Relaxed structures: P63/mmc Nb4AlC3(0001) on Pnma Zr3N4(100)

4 cells of Nb4AlC3(0001) on 1 of Zr3N4(100), with [11-20] along [010]; the film is strained by +4.6% and −0.4% in the plane and −1.5% along its normal. The learned potential PET-MAD placed the film on the substrate, for up to three pairs of terminations. DFT then relaxed up to 6 Å on each side of the interface, with the rest of the substrate held and the rest of the film rigid, and the same atoms of each slab alone.

The interface (4 Al, 12 C, 40 N, 16 Nb and 30 Zr atoms), relaxed in r2SCAN+rVV10:
102
Lattice="3.2794 0 0 0 10.8134 0 0 0 50.4" pbc="T T F"
N 2.455 2.874 7.633
Zr 0.815 4.011 7.926
N 2.459 0.193 8.054
N 2.459 5.668 8.565
Zr 0.818 9.987 8.636
Zr 0.816 6.855 9.364
N 2.461 8.454 9.405
Zr 2.457 1.744 9.473
N 0.817 3.204 9.82
N 0.817 0.17 10.503
Zr 2.459 4.372 11.023
N 0.819 5.771 11.035
Zr 2.46 9.453 11.393
N 2.458 2.429 11.967
N 0.821 8.397 12.11
Zr 0.82 1.345 12.687
N 2.46 5.105 13.018
Zr 0.82 6.418 13.059
N 2.46 10.616 13.413
N 2.46 7.728 14.325
Zr 0.82 9.216 14.273
N 0.82 2.321 14.582
Zr 2.46 3.809 14.635
N 0.82 5.21 15.494
Zr 2.46 1.012 15.848
N 0.82 10.511 15.89
Zr 2.46 6.752 16.221
N 2.46 2.964 16.845
N 0.82 7.849 16.945
Zr 0.82 4.061 17.569
N 2.46 0.302 17.9
Zr 0.82 9.802 17.942
N 2.46 5.604 18.296
Zr 0.82 7.004 19.155
N 2.46 8.492 19.208
Zr 2.46 1.597 19.517
N 0.82 3.086 19.465
N 0.82 0.197 20.377
Zr 2.46 4.395 20.73
N 0.82 5.709 20.772
Zr 2.46 9.468 21.103
N 2.46 2.443 21.728
N 0.82 8.371 21.827
Zr 0.82 1.345 22.452
N 2.46 5.105 22.782
Zr 0.82 6.418 22.824
N 2.46 10.616 23.178
Zr 0.82 9.216 24.038
N 2.46 7.728 24.09
N 0.82 2.321 24.347
Zr 2.46 3.809 24.399
N 0.82 5.21 25.259
Zr 2.46 1.012 25.613
N 0.82 10.511 25.655
Zr 2.46 6.763 25.986
N 2.46 2.919 26.745
N 0.82 7.816 26.779
Zr 0.82 4.125 27.384
N 2.46 0.283 27.562
Zr 0.82 9.815 27.692
N 2.459 5.604 28.175
Zr 2.46 1.706 29.016
Zr 0.82 7.006 28.993
N 2.459 8.514 29.061
N 0.82 3.21 29.324
N 0.82 0.314 29.736
Zr 2.459 4.56 30.363
Zr 2.459 9.888 30.609
N 0.82 5.87 30.831
N 0.82 9.105 31.856
Nb 0.819 5.537 32.971
Nb 2.459 2.824 33.116
Nb 2.459 8.324 33.147
Nb 0.819 0.079 33.229
C 0.82 1.974 34.235
C 2.459 4.638 34.214
C 0.82 7.288 34.267
C 2.459 10.031 34.353
Nb 0.819 3.761 35.525
Nb 2.459 6.436 35.496
Nb 2.459 1.076 35.556
Nb 0.819 9.128 35.598
C 0.82 0.154 36.894
C 2.459 2.871 36.871
C 0.82 5.557 36.872
C 2.459 8.244 36.886
Nb 0.82 1.964 38.183
Nb 2.459 4.667 38.183
Nb 0.82 7.37 38.183
Nb 2.459 10.074 38.183
C 2.458 1.071 39.473
C 0.818 3.774 39.473
C 2.458 6.477 39.473
C 0.818 9.181 39.473
Nb 0.819 0.18 40.621
Nb 2.459 2.883 40.621
Nb 0.819 5.587 40.621
Nb 2.459 8.29 40.621
Al 0.824 2.008 42.801
Al 2.463 4.712 42.801
Al 0.824 7.415 42.801
Al 2.463 10.118 42.801

The strained slab of P63/mmc Nb4AlC3(0001) alone (4 Al, 12 C and 16 Nb atoms), relaxed in r2SCAN+rVV10:
32
Lattice="3.2794 0 0 0 10.8134 0 0 0 23.04" pbc="T T F"
Nb 0.818 0.109 6.689
Nb 2.457 2.813 6.689
Nb 0.818 5.516 6.689
Nb 2.457 8.219 6.689
C 0.818 1.928 7.78
C 2.457 4.631 7.78
C 0.818 7.335 7.78
C 2.457 10.038 7.78
Nb 2.457 1.043 9.099
Nb 0.818 3.747 9.099
Nb 2.457 6.45 9.099
Nb 0.818 9.153 9.099
C 0.818 0.151 10.426
C 2.457 2.854 10.426
C 0.818 5.557 10.426
C 2.457 8.261 10.426
Nb 0.818 1.966 11.728
Nb 2.458 4.67 11.728
Nb 0.818 7.373 11.728
Nb 2.458 10.076 11.728
C 2.457 1.073 13.018
C 0.817 3.777 13.018
C 2.457 6.48 13.018
C 0.817 9.183 13.018
Nb 0.818 0.183 14.166
Nb 2.457 2.886 14.166
Nb 0.818 5.59 14.166
Nb 2.457 8.293 14.166
Al 0.822 2.011 16.346
Al 2.462 4.715 16.346
Al 0.822 7.418 16.346
Al 2.462 10.121 16.346

The interface (4 Al, 12 C, 40 N, 16 Nb and 30 Zr atoms), relaxed in r2SCAN+rVV10:
102
Lattice="3.2794 0 0 0 10.8134 0 0 0 50.4" pbc="T T F"
N 2.456 7.894 7.454
Zr 0.817 8.92 7.925
N 0.836 0.218 8.307
N 0.819 5.283 8.881
Zr 2.474 1.109 9.126
Zr 2.458 6.509 9.128
N 0.817 8.097 9.866
N 2.455 2.812 10.214
Zr 0.815 4.086 10.558
N 2.468 0.166 10.931
Zr 0.829 9.7 11.219
N 2.457 5.658 11.361
Zr 0.816 6.895 12.196
N 2.458 8.456 12.306
Zr 2.46 1.676 12.539
N 0.819 3.135 12.604
N 0.82 0.197 13.455
Zr 2.46 4.395 13.809
N 0.82 5.709 13.851
Zr 2.46 9.468 14.181
N 2.46 2.443 14.806
N 0.82 8.371 14.905
Zr 0.82 1.345 15.53
N 2.46 5.105 15.861
Zr 0.82 6.418 15.902
N 2.46 10.616 16.256
Zr 0.82 9.216 17.116
N 2.46 7.728 17.168
N 0.82 2.321 17.425
Zr 2.46 3.809 17.478
N 0.82 5.21 18.337
Zr 2.46 1.012 18.691
N 0.82 10.511 18.733
Zr 2.46 6.752 19.063
N 2.46 2.964 19.688
N 0.82 7.849 19.788
Zr 0.82 4.061 20.412
N 2.46 0.302 20.743
Zr 0.82 9.802 20.785
N 2.46 5.604 21.138
Zr 0.82 7.004 21.998
N 2.46 8.492 22.05
N 0.82 3.086 22.308
Zr 2.46 1.597 22.36
N 0.82 0.197 23.22
Zr 2.46 4.395 23.573
N 0.82 5.709 23.615
Zr 2.46 9.468 23.946
N 2.46 2.443 24.571
N 0.82 8.371 24.67
Zr 0.82 1.345 25.295
N 2.46 5.105 25.625
Zr 0.82 6.418 25.667
N 2.46 10.616 26.021
N 2.46 7.662 26.844
Zr 0.82 9.198 26.872
N 0.82 2.39 27.193
Zr 2.46 3.88 27.386
Zr 2.46 0.961 28.016
N 0.82 5.355 28.33
Zr 2.459 6.954 28.704
N 0.82 8.208 29.11
N 2.46 3.238 29.494
N 0.82 0.749 29.578
Zr 0.82 4.335 30.366
Zr 0.82 9.657 30.496
Zr 2.46 1.587 30.817
N 2.46 5.266 31.681
N 0.82 2.592 31.942
N 2.46 10.467 31.858
Nb 0.82 6.042 33.117
Nb 0.821 0.622 33.245
Nb 2.46 3.483 33.2
Nb 2.46 8.891 33.285
C 2.46 7 34.326
C 2.46 1.616 34.41
C 0.82 4.373 34.386
C 0.82 9.678 34.451
Nb 0.82 2.56 35.618
Nb 2.46 5.215 35.618
Nb 0.82 7.878 35.618
Nb 2.46 10.585 35.67
C 0.82 0.696 36.974
C 2.46 3.4 36.979
C 0.82 6.09 36.98
C 2.46 8.79 36.995
Nb 2.461 1.579 38.282
Nb 0.821 4.282 38.282
Nb 2.461 6.985 38.282
Nb 0.821 9.689 38.282
C 0.819 2.472 39.572
C 2.459 5.175 39.572
C 0.819 7.878 39.572
C 2.459 10.582 39.572
Nb 0.82 0.659 40.72
Nb 2.46 3.362 40.72
Nb 0.82 6.066 40.72
Nb 2.46 8.769 40.72
Al 2.464 1.534 42.9
Al 0.825 4.237 42.9
Al 2.464 6.941 42.9
Al 0.825 9.644 42.9

The interface (4 Al, 12 C, 40 N, 16 Nb and 30 Zr atoms), relaxed in r2SCAN+rVV10:
102
Lattice="3.2794 0 0 0 10.8134 0 0 0 50.4" pbc="T T F"
N 0.824 2.45 7.212
Zr 2.46 3.729 7.479
N 0.824 5.266 8.186
Zr 2.45 0.949 8.419
N 0.811 10.53 8.432
Zr 2.459 6.614 9.06
N 2.463 2.999 9.456
N 0.821 7.79 9.639
Zr 0.823 4.029 10.279
Zr 0.815 9.835 10.381
N 2.453 0.337 10.508
N 2.46 5.618 10.895
Zr 0.818 7.105 11.839
N 2.459 8.489 11.872
N 0.822 3.067 12.118
Zr 2.461 1.533 12.215
N 0.82 0.197 13.038
Zr 2.46 4.395 13.391
N 0.82 5.709 13.433
Zr 2.46 9.468 13.764
N 2.46 2.443 14.388
N 0.82 8.371 14.488
Zr 0.82 1.345 15.113
N 2.46 5.105 15.443
Zr 0.82 6.418 15.485
N 2.46 10.616 15.839
Zr 0.82 9.216 16.698
N 2.46 7.728 16.751
N 0.82 2.321 17.008
Zr 2.46 3.809 17.06
N 0.82 5.21 17.92
Zr 2.46 1.012 18.274
N 0.82 10.511 18.315
Zr 2.46 6.752 18.646
N 2.46 2.964 19.271
N 0.82 7.849 19.37
Zr 0.82 4.061 19.995
N 2.46 0.302 20.325
Zr 0.82 9.802 20.367
N 2.46 5.604 20.721
Zr 0.82 7.004 21.581
N 2.46 8.492 21.633
Zr 2.46 1.597 21.942
N 0.82 3.086 21.89
N 0.82 0.197 22.802
Zr 2.46 4.395 23.156
N 0.82 5.709 23.198
Zr 2.46 9.468 23.528
N 2.46 2.443 24.153
N 0.82 8.371 24.252
Zr 0.82 1.345 24.877
N 2.46 5.105 25.208
Zr 0.82 6.418 25.249
N 2.46 10.616 25.603
Zr 0.82 9.2 26.443
N 2.459 7.701 26.575
Zr 2.459 3.74 26.718
N 0.82 2.208 26.755
N 0.82 5.049 27.683
Zr 2.459 0.94 27.833
N 0.82 10.437 28.292
Zr 2.459 6.569 28.434
N 2.459 2.633 28.998
Zr 0.82 3.822 29.537
N 0.819 7.643 29.468
N 2.459 5.225 30.157
Zr 0.819 9.617 30.285
Zr 0.819 6.355 31.192
N 2.458 10.272 31.33
N 2.458 7.176 32.355
Nb 2.458 10.717 33.358
Nb 0.818 2.724 33.6
Nb 0.818 7.982 33.629
Nb 2.458 5.435 33.736
C 0.818 0.844 34.583
C 2.458 3.527 34.726
C 2.458 9.044 34.711
C 0.818 6.285 34.864
Nb 0.818 9.904 35.94
Nb 2.457 1.723 35.968
Nb 0.818 4.417 36.034
Nb 2.457 7.196 36.078
C 0.818 2.618 37.33
C 2.458 10.758 37.333
C 2.458 5.349 37.36
C 0.818 8.081 37.353
Nb 0.818 0.833 38.647
Nb 2.458 3.536 38.647
Nb 0.818 6.24 38.647
Nb 2.458 8.943 38.647
C 2.457 1.726 39.937
C 0.817 4.429 39.937
C 2.457 7.133 39.937
C 0.817 9.836 39.937
Nb 0.818 2.617 41.085
Nb 2.457 5.32 41.085
Nb 0.818 8.023 41.085
Nb 2.457 10.727 41.085
Al 0.822 0.788 43.265
Al 2.462 3.492 43.265
Al 0.822 6.195 43.265
Al 2.462 8.898 43.265
